Relaxed structures: Pnma SrHfO3(010) on F-43m SiGe(110)

2 cells of SrHfO3(010) on 3 of SiGe(110), with [001] along [001]; the film is strained by +1.5% and −4.0% in the plane and +1.1% along its normal. The learned potential PET-MAD placed the film on the substrate, for up to three pairs of terminations. DFT then relaxed up to 6 Å on each side of the interface, with the rest of the substrate held and the rest of the film rigid, and the same atoms of each slab alone.

The interface (36 Ge, 6 H, 20 Hf, 60 O, 36 Si and 20 Sr atoms), relaxed in r2SCAN+rVV10:
178
Lattice="0 5.5305 0 -11.7319 0 0 0 0 57.6" pbc="T T F"
H -11.718 0.519 6.985
H -7.808 0.519 6.985
H -3.897 0.519 6.985
H -9.77 3.64 6.955
H -5.859 3.64 6.955
H -1.949 3.64 6.955
Si -11.725 1.399 8.192
Si -7.814 1.399 8.192
Si -3.903 1.399 8.192
Ge -9.769 2.748 8.207
Ge -5.858 2.748 8.207
Ge -1.948 2.748 8.207
Ge -11.725 0.002 10.127
Ge -7.814 0.002 10.127
Ge -3.903 0.002 10.127
Si -9.771 4.153 10.127
Si -5.86 4.153 10.127
Si -1.95 4.153 10.127
Si -11.729 1.384 12.08
Si -7.819 1.384 12.08
Si -3.908 1.384 12.08
Ge -9.773 2.767 12.082
Ge -5.862 2.767 12.082
Ge -1.952 2.767 12.082
Ge -7.821 0 14.036
Ge -3.911 0 14.036
Ge 0 0 14.036
Si -9.777 4.148 14.036
Si -5.866 4.148 14.036
Si -1.955 4.148 14.036
Si -7.821 1.383 15.991
Si -3.911 1.383 15.991
Si 0 1.383 15.991
Ge -9.777 2.765 15.991
Ge -5.866 2.765 15.991
Ge -1.955 2.765 15.991
Ge -7.821 0 17.947
Ge -3.911 0 17.947
Ge 0 0 17.947
Si -9.777 4.148 17.947
Si -5.866 4.148 17.947
Si -1.955 4.148 17.947
Si -7.821 1.383 19.902
Si -3.911 1.383 19.902
Si 0 1.383 19.902
Ge -9.777 2.765 19.902
Ge -5.866 2.765 19.902
Ge -1.955 2.765 19.902
Ge -7.821 0 21.857
Ge -3.911 0 21.857
Ge 0 0 21.857
Si -9.777 4.148 21.857
Si -5.866 4.148 21.857
Si -1.955 4.148 21.857
Si -7.821 1.383 23.813
Si -3.911 1.383 23.813
Si 0 1.383 23.813
Ge -9.777 2.765 23.813
Ge -5.866 2.765 23.813
Ge -1.955 2.765 23.813
Ge -0.002 5.511 25.739
Si -9.767 4.136 25.806
Si -5.867 4.135 25.753
Si -1.967 4.135 25.808
Ge -7.807 5.529 25.767
Ge -3.926 5.528 25.766
Si -7.805 1.345 27.738
Si -3.929 1.356 27.73
Si -0.002 1.376 27.662
Ge -9.773 2.725 27.774
Ge -1.959 2.734 27.786
Ge -5.87 2.789 27.771
Si -5.869 4.669 29.257
Ge -11.726 5.516 29.504
Si -9.825 4.092 29.733
Si -1.909 4.117 29.742
Ge -7.979 0.162 29.839
Ge -3.759 0.177 29.826
O -10.113 3.344 31.245
O -1.651 3.387 31.266
Hf -11.685 4.779 32.132
Hf -3.005 1.845 32.163
Hf -8.65 1.872 32.179
O -4.401 3.263 32.21
O -7.393 3.391 32.176
Hf -5.828 4.682 32.243
O -1.388 0.564 32.546
O -10.203 0.463 32.573
O -4.341 0.496 32.78
O -7.215 0.641 32.764
O -0.095 4.192 34.093
Sr -5.707 1.904 34.231
O -2.776 2.243 34.191
O -9.04 2.284 34.177
Sr -8.591 4.7 34.209
Sr -2.835 4.693 34.203
Sr -11.62 1.771 34.268
O -5.926 4.336 34.261
O -10.063 0.244 35.964
O -4.177 0.283 35.999
O -7.132 0.75 35.985
O -1.249 0.683 36.002
Hf -8.828 1.88 36.242
Hf -2.931 1.877 36.251
Hf -0.014 4.617 36.262
Hf -5.883 4.667 36.264
O -4.619 3.04 36.52
O -7.588 3.502 36.516
O -10.525 3.003 36.569
O -1.684 3.478 36.572
O -8.696 1.522 38.307
O -2.83 1.522 38.307
Sr -6.089 1.931 38.307
Sr -0.223 1.931 38.307
Sr -9.022 4.591 38.307
Sr -3.156 4.591 38.307
O -11.656 4.993 38.307
O -5.79 4.993 38.307
O -10.512 3.026 40.073
O -4.646 3.026 40.073
O -7.582 3.502 40.087
O -1.716 3.502 40.087
Hf -8.817 1.88 40.365
Hf -2.951 1.88 40.365
Hf -5.883 4.646 40.364
Hf -0.017 4.646 40.364
O -10.051 0.259 40.643
O -4.185 0.259 40.643
O -7.122 0.734 40.658
O -1.256 0.734 40.658
Sr -11.544 1.831 42.423
Sr -5.678 1.831 42.423
O -8.938 2.238 42.423
O -3.072 2.238 42.423
O -5.975 4.3 42.423
O -0.109 4.3 42.423
Sr -8.611 4.699 42.422
Sr -2.745 4.699 42.422
O -10.049 0.258 44.203
O -4.183 0.258 44.203
O -7.121 0.734 44.189
O -1.255 0.734 44.189
Hf -8.816 1.88 44.481
Hf -2.95 1.88 44.481
Hf -5.883 4.646 44.48
Hf -0.017 4.646 44.48
O -10.51 3.027 44.774
O -4.644 3.027 44.774
O -7.582 3.502 44.761
O -1.716 3.502 44.761
O -8.697 1.542 46.531
O -2.831 1.542 46.531
Sr -6.104 1.929 46.524
Sr -0.238 1.929 46.524
Sr -9.037 4.6 46.52
Sr -3.171 4.6 46.52
O -11.639 4.986 46.531
O -5.773 4.986 46.531
O -10.576 2.96 48.353
O -4.71 2.96 48.353
O -7.643 3.567 48.354
O -1.777 3.567 48.354
Hf -8.8 1.872 48.629
Hf -2.935 1.872 48.629
Hf -5.867 4.656 48.629
Hf -0.001 4.656 48.629
O -9.982 0.191 48.85
O -4.116 0.191 48.85
O -7.049 0.808 48.857
O -1.183 0.808 48.857
Sr -11.473 1.931 50.537
Sr -5.607 1.931 50.537
Sr -8.539 4.599 50.532
Sr -2.673 4.599 50.532
O -8.977 2.183 50.645
O -3.111 2.183 50.645
O -6.042 4.347 50.646
O -0.176 4.347 50.646

The strained slab of Pnma SrHfO3(010) alone (20 Hf, 60 O and 20 Sr atoms), relaxed in r2SCAN+rVV10:
100
Lattice="0 5.5305 0 -11.7319 0 0 0 0 32" pbc="T T F"
O -10.423 3.057 6.63
O -4.557 3.057 6.632
O -7.49 3.395 6.635
O -1.623 3.394 6.637
Hf -2.912 1.908 6.95
Hf -11.709 4.543 6.949
Hf -5.844 4.543 6.95
Hf -8.777 1.909 6.95
O -10.156 0.345 7.16
O -4.29 0.345 7.16
O -7.223 0.577 7.161
O -1.357 0.576 7.159
Sr -11.566 1.759 8.805
Sr -5.699 1.758 8.807
Sr -8.632 4.695 8.81
Sr -2.766 4.694 8.809
O -8.877 2.205 8.904
O -3.01 2.204 8.904
O -5.939 4.247 8.903
O -0.072 4.248 8.903
O -10.035 0.222 10.666
O -4.169 0.221 10.666
O -7.102 0.702 10.656
O -1.235 0.702 10.656
Hf -8.808 1.842 10.97
Hf -2.942 1.841 10.97
Hf -5.877 4.612 10.97
Hf -0.011 4.612 10.97
O -10.495 2.993 11.262
O -4.629 2.993 11.261
O -7.564 3.462 11.254
O -1.698 3.462 11.254
O -8.687 1.489 13.01
O -2.821 1.489 13.01
Sr -6.08 1.898 13.01
Sr -0.214 1.898 13.01
Sr -9.012 4.559 13.009
Sr -3.146 4.559 13.009
O -11.647 4.96 13.01
O -5.781 4.96 13.01
O -10.503 2.993 14.775
O -4.637 2.993 14.775
O -7.573 3.469 14.789
O -1.707 3.469 14.789
Hf -8.808 1.848 15.068
Hf -2.942 1.848 15.068
Hf -5.874 4.614 15.067
Hf -0.008 4.614 15.067
O -10.042 0.227 15.346
O -4.176 0.227 15.346
O -7.113 0.702 15.361
O -1.247 0.702 15.361
Sr -11.535 1.798 17.126
Sr -5.669 1.798 17.126
O -8.929 2.206 17.126
O -3.063 2.206 17.126
O -5.966 4.267 17.126
O -0.1 4.267 17.126
Sr -8.602 4.667 17.125
Sr -2.736 4.667 17.125
O -10.04 0.225 18.906
O -4.174 0.225 18.906
O -7.112 0.702 18.892
O -1.246 0.702 18.892
Hf -8.807 1.847 19.183
Hf -2.941 1.847 19.183
Hf -5.874 4.613 19.183
Hf -0.008 4.613 19.183
O -10.501 2.994 19.477
O -4.635 2.994 19.477
O -7.572 3.469 19.463
O -1.706 3.469 19.463
O -8.688 1.51 21.233
O -2.822 1.51 21.233
Sr -6.095 1.896 21.227
Sr -0.229 1.896 21.227
Sr -9.028 4.568 21.223
Sr -3.162 4.568 21.223
O -11.629 4.954 21.233
O -5.763 4.954 21.233
O -10.567 2.928 23.055
O -4.701 2.928 23.055
O -7.633 3.534 23.057
O -1.767 3.534 23.057
Hf -8.791 1.84 23.332
Hf -2.925 1.84 23.332
Hf -11.724 4.623 23.332
Hf -5.858 4.623 23.332
O -9.973 0.158 23.553
O -4.106 0.158 23.553
O -7.04 0.775 23.559
O -1.174 0.775 23.559
Sr -11.463 1.899 25.24
Sr -5.598 1.899 25.24
Sr -8.53 4.567 25.235
Sr -2.664 4.567 25.235
O -8.968 2.15 25.347
O -3.102 2.15 25.347
O -6.033 4.314 25.349
O -0.167 4.314 25.349

The interface (36 Ge, 6 H, 20 Hf, 60 O, 36 Si and 20 Sr atoms), relaxed in r2SCAN+rVV10:
178
Lattice="0 5.5305 0 -11.7319 0 0 0 0 57.6" pbc="T T F"
H -11.718 0.519 6.718
H -7.808 0.519 6.718
H -3.897 0.519 6.718
H -9.77 3.64 6.688
H -5.859 3.64 6.688
H -1.949 3.64 6.688
Si -11.725 1.399 7.926
Si -7.814 1.399 7.926
Si -3.903 1.399 7.926
Ge -9.769 2.748 7.941
Ge -5.858 2.748 7.941
Ge -1.948 2.748 7.941
Ge -11.725 0.002 9.861
Ge -7.814 0.002 9.861
Ge -3.903 0.002 9.861
Si -9.771 4.153 9.86
Si -5.86 4.153 9.86
Si -1.95 4.153 9.86
Si -11.729 1.384 11.813
Si -7.819 1.384 11.813
Si -3.908 1.384 11.813
Ge -9.773 2.767 11.815
Ge -5.862 2.767 11.815
Ge -1.952 2.767 11.815
Ge -7.821 0 13.769
Ge -3.911 0 13.769
Ge 0 0 13.769
Si -9.777 4.148 13.769
Si -5.866 4.148 13.769
Si -1.955 4.148 13.769
Si -7.821 1.383 15.725
Si -3.911 1.383 15.725
Si 0 1.383 15.725
Ge -9.777 2.765 15.725
Ge -5.866 2.765 15.725
Ge -1.955 2.765 15.725
Ge -7.821 0 17.68
Ge -3.911 0 17.68
Ge 0 0 17.68
Si -9.777 4.148 17.68
Si -5.866 4.148 17.68
Si -1.955 4.148 17.68
Si -7.821 1.383 19.635
Si -3.911 1.383 19.635
Si 0 1.383 19.635
Ge -9.777 2.765 19.635
Ge -5.866 2.765 19.635
Ge -1.955 2.765 19.635
Ge -7.821 0 21.59
Ge -3.911 0 21.59
Ge 0 0 21.59
Si -9.777 4.148 21.59
Si -5.866 4.148 21.59
Si -1.955 4.148 21.59
Si -7.821 1.383 23.546
Si -3.911 1.383 23.546
Si 0 1.383 23.546
Ge -9.777 2.765 23.546
Ge -5.866 2.765 23.546
Ge -1.955 2.765 23.546
Si -9.762 4.234 25.453
Si -5.88 4.157 25.485
Ge -3.892 5.448 25.459
Ge -0.021 5.52 25.475
Ge -7.807 0.135 25.596
Si -1.943 4.012 25.595
Si -4.034 1.101 27.514
Si -11.53 1.25 27.503
Ge -5.699 2.872 27.502
Ge -9.897 3.056 27.511
Si -7.845 1.7 27.565
Ge -1.962 2.434 27.572
Si -10.531 5.072 28.944
Ge -4.693 4.678 29.015
Ge -8.39 0.644 29.6
Si -2.518 3.554 29.595
Ge -0.933 5.28 30.224
Si -6.751 4.596 30.43
O -6.542 4.986 32.077
Sr -6.597 1.976 32.214
Sr -0.764 2.184 32.205
Sr -9.778 4.89 32.235
O -0.765 5.039 32.15
O -4.147 1.738 32.272
O -10.094 1.853 32.259
Sr -3.766 4.856 32.274
O -7.993 3.179 33.907
O -2.163 3.218 33.96
O -10.918 3.791 34.137
O -5.047 3.775 34.108
Hf -9.766 2.095 34.197
Hf -3.903 2.079 34.212
O -8.531 0.408 34.328
Hf -6.81 4.792 34.289
Hf -0.941 4.844 34.292
O -2.661 0.432 34.453
O -5.652 0.955 34.544
O -11.493 0.973 34.576
Sr -7.044 2.004 36.332
Sr -1.191 2.019 36.333
O -9.598 2.391 36.323
O -3.774 2.393 36.333
O -6.778 4.498 36.299
O -0.89 4.499 36.316
Sr -9.957 4.894 36.302
Sr -4.08 4.884 36.309
O -8.515 0.444 38.084
O -2.649 0.444 38.084
O -11.451 0.92 38.097
O -5.585 0.92 38.097
Hf -9.752 2.065 38.375
Hf -3.886 2.065 38.375
Hf -6.82 4.829 38.376
Hf -0.954 4.829 38.376
O -8.054 3.208 38.654
O -2.188 3.208 38.654
O -10.992 3.683 38.669
O -5.126 3.683 38.669
O -9.845 1.718 40.434
O -3.978 1.718 40.434
Sr -6.614 2.118 40.433
Sr -0.748 2.118 40.433
Sr -9.547 4.779 40.434
Sr -3.681 4.779 40.434
O -6.941 5.187 40.434
O -1.075 5.187 40.434
O -8.052 3.207 42.214
O -2.186 3.207 42.214
O -10.99 3.683 42.2
O -5.124 3.683 42.2
Hf -9.752 2.064 42.491
Hf -3.886 2.064 42.491
Hf -6.819 4.829 42.492
Hf -0.953 4.829 42.492
O -8.513 0.446 42.785
O -2.647 0.446 42.785
O -11.451 0.92 42.771
O -5.585 0.92 42.771
Sr -7.025 2.01 44.549
Sr -1.159 2.01 44.549
O -9.659 2.412 44.55
O -3.793 2.412 44.55
Sr -9.958 4.88 44.55
Sr -4.092 4.88 44.55
O -6.699 4.471 44.55
O -0.833 4.471 44.55
O -8.515 0.444 46.316
O -2.649 0.444 46.316
O -11.451 0.92 46.329
O -5.585 0.92 46.329
Hf -9.759 2.068 46.597
Hf -3.893 2.068 46.597
Hf -6.825 4.823 46.596
Hf -0.959 4.823 46.596
O -8.046 3.199 46.893
O -2.18 3.199 46.893
O -10.977 3.694 46.903
O -5.112 3.694 46.903
O -9.825 1.712 48.658
O -3.959 1.712 48.658
O -6.902 5.177 48.658
O -1.036 5.177 48.658
Sr -6.641 2.144 48.759
Sr -0.775 2.144 48.759
Sr -9.575 4.748 48.763
Sr -3.709 4.748 48.763
O -8.154 3.308 50.415
O -2.288 3.308 50.415
O -11.089 3.576 50.412
O -5.223 3.576 50.412
Hf -9.725 1.997 50.616
Hf -3.859 1.997 50.616
Hf -6.793 4.892 50.617
Hf -0.927 4.892 50.617
O -8.461 0.486 50.911
O -2.595 0.486 50.911
O -11.391 0.868 50.907
O -5.525 0.868 50.907

The strained slab of Pnma SrHfO3(010) alone (20 Hf, 60 O and 20 Sr atoms), relaxed in r2SCAN+rVV10:
100
Lattice="0 5.5305 0 -11.7319 0 0 0 0 32" pbc="T T F"
O -9.9 1.773 6.648
O -4.032 1.772 6.647
O -6.969 5.114 6.648
O -1.1 5.113 6.648
Sr -6.544 2.012 6.773
Sr -0.679 2.012 6.773
Sr -9.479 4.876 6.772
Sr -3.61 4.875 6.772
O -5.045 3.753 8.448
O -7.977 3.131 8.454
O -2.111 3.132 8.454
O -10.91 3.754 8.45
Hf -9.732 2.071 8.67
Hf -3.866 2.071 8.669
Hf -6.8 4.815 8.669
Hf -0.933 4.815 8.67
O -8.577 0.374 8.934
O -2.71 0.374 8.934
O -11.509 0.981 8.933
O -5.643 0.98 8.932
Sr -7.04 2.009 10.777
Sr -1.174 2.009 10.777
O -9.651 2.394 10.758
O -3.785 2.394 10.758
O -6.709 4.492 10.758
O -0.843 4.492 10.758
Sr -9.974 4.876 10.775
Sr -4.109 4.877 10.774
O -8.514 0.44 12.524
O -2.648 0.44 12.524
O -11.45 0.915 12.537
O -5.584 0.915 12.537
Hf -9.751 2.06 12.815
Hf -3.885 2.06 12.815
Hf -6.819 4.824 12.816
Hf -0.953 4.824 12.816
O -8.053 3.203 13.094
O -2.187 3.203 13.094
O -10.99 3.679 13.109
O -5.124 3.679 13.109
O -9.843 1.713 14.874
O -3.977 1.713 14.874
Sr -6.613 2.113 14.873
Sr -0.747 2.113 14.873
Sr -9.546 4.775 14.874
Sr -3.68 4.775 14.874
O -6.94 5.182 14.874
O -1.074 5.182 14.874
O -10.989 3.678 16.64
O -5.123 3.678 16.64
O -8.051 3.202 16.654
O -2.185 3.202 16.654
Hf -9.751 2.059 16.931
Hf -3.885 2.059 16.931
Hf -6.818 4.824 16.932
Hf -0.952 4.824 16.932
O -8.512 0.441 17.225
O -2.646 0.441 17.225
O -11.449 0.915 17.212
O -5.583 0.915 17.212
Sr -7.023 2.005 18.989
Sr -1.157 2.005 18.989
O -9.658 2.407 18.99
O -3.792 2.407 18.99
O -6.698 4.466 18.99
O -0.832 4.466 18.99
Sr -9.957 4.875 18.99
Sr -4.091 4.875 18.99
O -8.514 0.44 20.756
O -2.648 0.44 20.756
O -11.45 0.915 20.769
O -5.584 0.915 20.769
Hf -9.758 2.063 21.037
Hf -3.892 2.063 21.037
Hf -6.824 4.818 21.036
Hf -0.958 4.818 21.036
O -8.044 3.194 21.333
O -2.179 3.194 21.333
O -10.976 3.689 21.343
O -5.11 3.689 21.343
O -9.824 1.707 23.098
O -3.958 1.707 23.098
O -6.901 5.172 23.098
O -1.035 5.172 23.098
Sr -6.639 2.139 23.199
Sr -0.774 2.139 23.199
Sr -9.573 4.743 23.203
Sr -3.707 4.743 23.203
O -8.153 3.303 24.855
O -2.287 3.303 24.855
O -11.088 3.571 24.852
O -5.222 3.571 24.852
Hf -9.723 1.992 25.056
Hf -3.857 1.992 25.056
Hf -6.792 4.887 25.057
Hf -0.926 4.887 25.057
O -11.39 0.863 25.347
O -5.524 0.863 25.347
O -8.459 0.481 25.351
O -2.593 0.481 25.351
